Relaxed point defects in SrPr2O4 (Pnma)

Each is one defect in a periodic cell, named by the atoms that it adds and removes. Nearby atoms may have rearranged, and its site needn't be the most stable one. Unless it was free, the lattice is the bulk crystal's, which may come from another functional.

Pr in place of one O atom (O47Pr25Sr12, charge +4, atomic moments summing to 0.4 μB), loosely relaxed in r2SCAN:
84
Lattice="10.1199 0 0 0 10.9135 0 0 0 12.3515" pbc="T T T"
O 1.509 2.69 0.021
O 1.508 6.367 0.024
O 1.509 10.044 0.021
O 4.377 6.366 1.106
O 4.325 2.773 1.312
O 4.325 9.96 1.314
Pr 5.929 0.91 1.413
Pr 9.431 2.75 1.358
Pr 6.076 4.586 1.401
Pr 9.466 6.366 1.417
Pr 6.076 8.148 1.402
Pr 9.431 9.981 1.36
Sr 2.447 0.91 1.856
Sr 2.586 4.624 1.904
Sr 2.586 8.107 1.905
O 7.323 2.687 2.279
O 7.323 10.046 2.279
O 7.358 6.367 2.362
O 0.123 4.522 2.55
O 0.124 8.209 2.549
O 10.114 0.909 2.597
O 5.23 4.576 3.63
O 5.23 8.156 3.631
O 5.361 0.91 3.749
O 2.29 6.366 3.806
O 2.28 2.7 3.883
O 2.279 10.033 3.882
Sr 7.864 0.908 4.093
Sr 7.668 4.557 4.368
Sr 7.667 8.171 4.37
Pr 4.416 2.778 4.693
Pr 4.415 9.954 4.693
Pr 0.938 4.561 4.779
Pr 4.402 6.366 4.802
Pr 0.937 8.171 4.779
Pr 0.959 0.91 4.85
O 9.416 6.365 5.044
O 9.48 2.734 5.106
O 9.478 9.999 5.105
O 6.677 2.871 6.075
O 6.678 9.859 6.073
O 6.559 6.365 6.214
O 3.605 4.556 6.359
O 3.602 8.178 6.359
O 3.807 0.907 6.647
Pr 6.199 0.908 7.102
O 0.564 4.63 7.118
O 0.56 8.101 7.116
O 0.691 0.907 7.17
Pr 8.999 6.366 7.438
Pr 9.118 2.772 7.46
Pr 9.114 9.959 7.459
Pr 5.693 4.567 7.705
Pr 5.692 8.164 7.705
Sr 2.207 3.098 7.857
Sr 2.2 9.634 7.854
Sr 2.355 6.366 8.031
O 7.934 0.912 8.594
O 7.85 4.501 8.647
O 7.848 8.227 8.643
Pr 3.973 0.905 9.021
O 5.214 2.635 8.962
O 5.141 6.365 9.003
O 5.231 10.101 8.96
O 0.242 2.741 9.479
O 0.232 9.99 9.481
O 10.1 6.367 9.57
O 2.771 4.548 9.905
O 2.773 8.189 9.903
Sr 7.299 2.768 10.482
Sr 7.433 6.365 10.521
Sr 7.304 9.962 10.482
Pr 0.423 0.909 10.784
Pr 0.572 4.573 10.828
Pr 0.574 8.159 10.83
Pr 3.972 6.367 11.08
O 5.09 0.91 11.375
Pr 3.833 2.94 11.434
O 5.565 4.498 11.444
O 5.565 8.235 11.445
Pr 3.835 9.795 11.438
O 8.553 0.91 12.045
O 8.613 4.55 12.168
O 8.614 8.181 12.167

Pr in place of one O atom (O47Pr25Sr12, charge -2, atomic moments summing to 1.7 μB), loosely relaxed in r2SCAN:
84
Lattice="10.1199 0 0 0 10.9135 0 0 0 12.3515" pbc="T T T"
O 1.438 2.756 0.12
O 1.388 6.322 0.083
O 1.43 9.951 0.13
Pr 6.037 4.434 1.248
O 4.366 6.34 1.155
Pr 5.886 0.866 1.404
Pr 9.42 2.695 1.397
Pr 9.445 6.322 1.423
Pr 6.059 8.09 1.352
Pr 9.468 9.968 1.457
O 4.296 9.882 1.564
O 4.216 2.722 1.684
Sr 2.431 0.89 1.76
Sr 2.506 8.052 1.842
Sr 2.506 4.604 1.863
O 7.315 6.272 2.23
O 7.344 2.698 2.405
O 7.343 9.953 2.355
O 10.116 0.902 2.685
O 0.008 4.51 2.663
O 0.023 8.121 2.678
O 5.332 4.653 3.57
O 5.372 8.05 3.633
O 2.192 9.967 3.739
O 5.497 0.872 3.844
O 2.173 2.741 3.799
O 2.275 6.339 3.803
Sr 7.901 0.893 4.187
Sr 7.695 4.524 4.294
Sr 7.72 8.178 4.35
Pr 4.392 2.775 4.37
Pr 4.375 9.913 4.409
Pr 4.414 6.334 4.763
Pr 1.101 0.899 4.916
Pr 0.985 4.533 4.873
Pr 1.005 8.165 4.873
O 9.459 6.352 5.121
O 9.542 9.994 5.147
O 9.529 2.696 5.169
O 3.434 0.902 6.006
O 6.618 2.889 5.974
O 6.686 9.858 6.012
O 6.557 6.376 6.136
O 3.536 4.498 6.205
O 3.505 8.225 6.167
Pr 5.732 0.917 6.961
O 0.566 4.564 7.214
O 0.553 8.152 7.202
O 0.609 0.896 7.259
Pr 9.056 2.71 7.469
Pr 9.01 6.363 7.458
Pr 9.036 10.011 7.468
Pr 5.644 4.532 7.62
Pr 5.647 8.217 7.614
Sr 2.453 2.793 7.91
Sr 2.419 9.916 7.897
Sr 2.383 6.359 7.999
O 7.66 0.909 8.407
O 4.803 10.187 8.438
O 4.877 2.56 8.52
O 7.791 4.551 8.536
O 7.772 8.207 8.586
O 4.853 6.387 8.733
O 10.04 2.692 9.67
O 9.953 6.363 9.671
O 10.009 10 9.688
O 2.715 4.583 9.817
O 2.689 8.166 9.761
Pr 4.951 0.874 10.121
Sr 7.629 2.961 10.505
Sr 7.429 6.408 10.505
Sr 7.661 9.818 10.616
Pr 0.717 0.888 10.835
Pr 0.638 4.562 10.82
Pr 0.657 8.139 10.847
Pr 3.968 6.372 11.073
O 5.712 4.839 11.244
O 5.718 8.112 11.306
Pr 3.772 3.059 11.5
Pr 3.755 9.579 11.521
O 5.983 2.234 11.922
O 8.852 0.811 12.153
O 8.666 4.515 12.192
O 8.656 8.16 12.214

Pr in place of one O atom (O47Pr25Sr12, charge -4, atomic moments summing to 0.6 μB), loosely relaxed in r2SCAN:
84
Lattice="10.1199 0 0 0 10.9135 0 0 0 12.3515" pbc="T T T"
O 1.429 2.739 0.124
O 1.351 6.324 0.108
O 1.409 9.965 0.172
Pr 5.959 4.436 1.223
O 4.349 6.394 1.205
Pr 6.032 8.118 1.332
Pr 5.865 0.863 1.418
Pr 9.381 2.697 1.36
Pr 9.417 6.329 1.412
Pr 9.436 9.975 1.449
Sr 2.401 0.904 1.749
O 4.261 9.913 1.724
O 4.204 2.681 1.762
Sr 2.496 4.596 1.82
Sr 2.479 8.054 1.838
O 7.288 6.289 2.209
O 7.34 2.719 2.419
O 7.347 9.959 2.425
O 10.09 0.917 2.682
O 10.102 4.51 2.652
O 10.113 8.125 2.69
O 5.34 4.655 3.575
O 5.407 8.052 3.664
O 2.153 2.741 3.79
O 2.268 6.347 3.8
O 2.164 9.983 3.769
O 5.535 0.879 3.947
Sr 7.918 0.903 4.194
Sr 7.69 4.526 4.266
Sr 7.735 8.192 4.34
Pr 4.376 2.776 4.352
Pr 4.37 9.917 4.361
Pr 4.415 6.337 4.748
Pr 0.979 4.534 4.847
Pr 1.103 0.906 4.925
Pr 1.014 8.175 4.879
O 9.456 6.349 5.116
O 9.535 2.701 5.168
O 9.557 10.005 5.159
O 3.419 0.971 6.008
O 6.66 2.912 5.987
O 6.742 9.856 6.042
O 6.561 6.375 6.124
O 3.491 8.217 6.13
O 3.556 4.486 6.187
Pr 5.735 0.925 6.952
O 0.577 4.562 7.188
O 0.548 8.143 7.188
O 0.614 0.907 7.263
Pr 9.065 2.719 7.469
Pr 9.02 6.365 7.458
Pr 9.029 10.009 7.473
Pr 5.653 4.523 7.622
Pr 5.644 8.213 7.602
Sr 2.486 2.782 7.894
Sr 2.406 9.898 7.932
Sr 2.383 6.348 7.993
O 4.782 10.191 8.337
O 7.692 0.911 8.375
O 7.808 4.563 8.527
O 4.969 2.55 8.573
O 7.773 8.191 8.569
O 4.83 6.378 8.684
O 10.033 2.694 9.679
O 2.717 4.557 9.74
O 10.002 6.37 9.663
O 2.708 8.134 9.705
O 10.019 9.989 9.686
Pr 4.87 0.771 10.177
Sr 7.57 2.93 10.475
Sr 7.481 6.4 10.517
Sr 7.633 9.808 10.63
Pr 0.738 0.882 10.835
Pr 0.678 4.556 10.838
Pr 0.725 8.147 10.87
Pr 3.987 6.348 11.073
O 5.767 4.847 11.186
O 5.762 8.037 11.264
Pr 3.783 3.073 11.452
Pr 3.791 9.555 11.585
O 5.957 2.265 11.971
O 8.84 0.81 12.153
O 8.675 4.517 12.163
O 8.669 8.169 12.215

Pr in place of one Sr atom (O48Pr25Sr11, charge +1), loosely relaxed in r2SCAN:
84
Lattice="10.1199 0 0 0 10.9135 0 0 0 12.3515" pbc="T T T"
O 1.508 6.367 0.124
O 1.539 2.671 0.164
O 1.539 10.061 0.164
O 4.399 2.677 1.057
O 4.468 6.367 1.054
O 4.399 10.056 1.057
Pr 6.136 0.91 1.292
Pr 6.111 4.545 1.317
Pr 6.112 8.189 1.317
Pr 9.512 2.721 1.503
Pr 9.516 6.367 1.494
Pr 9.512 10.011 1.503
Sr 2.648 4.56 1.841
Sr 2.649 8.174 1.842
Pr 2.696 0.909 1.892
O 7.361 2.689 2.435
O 7.361 6.367 2.37
O 7.362 10.045 2.435
O 0.32 0.91 2.588
O 0.134 4.542 2.674
O 0.134 8.19 2.675
O 4.887 0.91 3.358
O 5.194 4.546 3.517
O 5.195 8.188 3.517
O 2.336 2.683 3.723
O 2.336 10.05 3.724
O 2.308 6.366 3.796
Sr 7.709 4.541 4.348
Sr 7.71 8.192 4.348
Sr 7.714 0.91 4.4
Pr 4.46 2.736 4.708
Pr 4.449 6.367 4.694
Pr 4.46 9.997 4.708
Pr 1.063 0.91 4.92
Pr 1.06 4.55 4.879
Pr 1.061 8.183 4.879
O 9.532 2.69 5.127
O 9.537 6.366 5.132
O 9.532 10.043 5.128
O 6.562 2.701 6.053
O 6.566 6.367 6.071
O 6.562 10.031 6.052
O 3.542 4.533 6.244
O 3.541 8.2 6.244
O 3.546 0.91 6.254
O 0.623 4.543 7.234
O 0.622 8.189 7.234
O 0.638 0.91 7.268
Pr 9.102 2.727 7.507
Pr 9.089 6.366 7.483
Pr 9.101 10.006 7.507
Pr 5.683 4.549 7.644
Pr 5.683 8.185 7.644
Pr 5.683 0.91 7.659
Sr 2.43 2.729 8.033
Sr 2.415 6.367 8.028
Sr 2.429 10.006 8.033
O 7.816 4.546 8.549
O 7.817 8.186 8.548
O 7.824 0.91 8.559
O 4.92 2.736 8.811
O 4.916 6.367 8.809
O 4.92 9.997 8.811
O 9.988 2.738 9.737
O 9.985 6.367 9.725
O 9.988 9.995 9.737
O 2.766 0.91 9.984
O 2.757 4.546 10
O 2.756 8.187 10
Sr 7.494 2.732 10.524
Sr 7.489 6.367 10.522
Sr 7.494 10.002 10.524
Pr 0.629 0.909 10.901
Pr 0.62 4.565 10.902
Pr 0.619 8.169 10.903
Pr 4.031 2.729 11.042
Pr 4.03 6.366 11.049
Pr 4.032 10.004 11.041
O 5.704 0.91 11.295
O 5.688 4.54 11.317
O 5.688 8.193 11.317
O 8.622 0.909 12.288
O 8.638 4.527 12.289
O 8.638 8.205 12.289

One O vacancy (O47Pr24Sr12), relaxed in r2SCAN:
83
Lattice="10.1199 0 0 0 10.9135 0 10.1199 10.9135 12.3515" pbc="T T T"
O 1.511 2.741 0.093
O 1.514 6.366 0.095
O 1.511 9.991 0.093
O 4.459 6.366 1.048
O 4.458 2.734 1.074
O 4.458 9.999 1.074
Pr 6.132 4.553 1.289
Pr 6.132 8.18 1.289
Pr 6.123 11.823 1.298
Pr 9.513 2.732 1.479
Pr 9.528 6.366 1.477
Pr 9.513 10 1.479
Sr 2.645 4.554 1.823
Sr 2.645 8.178 1.823
Sr 2.648 11.823 1.853
O 7.373 2.724 2.395
O 7.394 6.366 2.371
O 7.373 10.009 2.395
O 10.302 11.823 2.61
O 10.277 4.548 2.65
O 10.277 8.184 2.65
O 5.257 4.579 3.523
O 5.257 8.153 3.523
O 5.217 11.823 3.537
O 12.443 6.366 3.768
O 12.45 9.996 3.774
O 12.45 13.65 3.774
Sr 7.732 4.56 4.334
Sr 7.732 8.172 4.334
Sr 7.675 11.823 4.362
Pr 4.479 9.962 4.64
Pr 4.479 13.684 4.64
Pr 4.451 6.366 4.715
Pr 11.198 4.545 4.881
Pr 11.198 8.187 4.881
Pr 11.121 11.823 4.86
O 9.524 6.366 5.115
O 9.502 9.985 5.108
O 9.502 13.661 5.108
O 6.589 6.366 6.09
O 6.577 10.011 6.089
O 6.577 13.635 6.089
O 13.671 8.15 6.253
O 13.671 15.496 6.253
O 10.732 8.179 7.238
O 10.701 11.823 7.225
O 10.732 15.467 7.238
Pr 9.06 9.999 7.466
Pr 9.06 13.647 7.466
Pr 9.058 17.28 7.469
Pr 15.78 8.195 7.641
Pr 15.78 15.451 7.641
Pr 15.823 11.823 7.72
Sr 12.541 17.28 8.003
Sr 12.471 9.961 8.08
Sr 12.471 13.685 8.08
O 7.801 8.192 8.568
O 7.833 11.823 8.589
O 7.801 15.454 8.568
O 15.023 10.002 8.838
O 15.023 13.644 8.838
O 15.037 17.28 8.82
O 10.007 10.001 9.686
O 10.007 13.645 9.686
O 9.952 17.28 9.709
O 12.863 11.823 9.991
O 12.867 15.469 9.972
O 12.867 19.09 9.972
Sr 17.602 9.992 10.521
Sr 17.602 13.654 10.521
Sr 17.587 17.28 10.497
Pr 10.722 11.823 10.89
Pr 10.725 15.466 10.882
Pr 10.725 19.093 10.882
Pr 14.133 17.28 11.046
Pr 14.126 10.004 11.067
Pr 14.126 13.642 11.067
O 15.794 11.823 11.293
O 15.799 15.456 11.29
O 15.799 19.103 11.29
O 18.726 11.823 12.257
O 18.731 15.451 12.257
O 18.731 19.109 12.257
